Relaxed crystal structures

SnV2O7 (Pa-3), relaxed in r2SCAN+rVV10:
{"group": "Pa-3", "cell": {"a": 8.737}, "sites": [["Sn", "4a", 0, 0, 0], ["V", "8c", 0.3834, 0.3834, 0.3834], ["O", "4b", 0.5, 0.5, 0.5], ["O", "24d", 0.0615, 0.6999, 0.4]]}

ZnSnO3 (R-3), relaxed in r2SCAN+rVV10:
{"group": "R-3", "cell": {"a": 5.289, "c": 13.982}, "sites": [["Zn", "6c", 0, 0, 0.3647], ["Sn", "6c", 0, 0, 0.1493], ["O", "18f", 0.3056, 0.007, 0.2484]]}

MgTe2O5 (Pbcn), relaxed in r2SCAN+rVV10:
{"group": "Pbcn", "cell": {"a": 7.247, "b": 10.627, "c": 5.955}, "sites": [["Mg", "4c", 0, 0.0566, 0.25], ["Te", "8d", 0.1334, 0.3451, 0.0066], ["O", "4c", 0, 0.4384, 0.25], ["O", "8d", 0.1486, 0.0662, 0.5502], ["O", "8d", 0.1903, 0.2043, 0.1826]]}
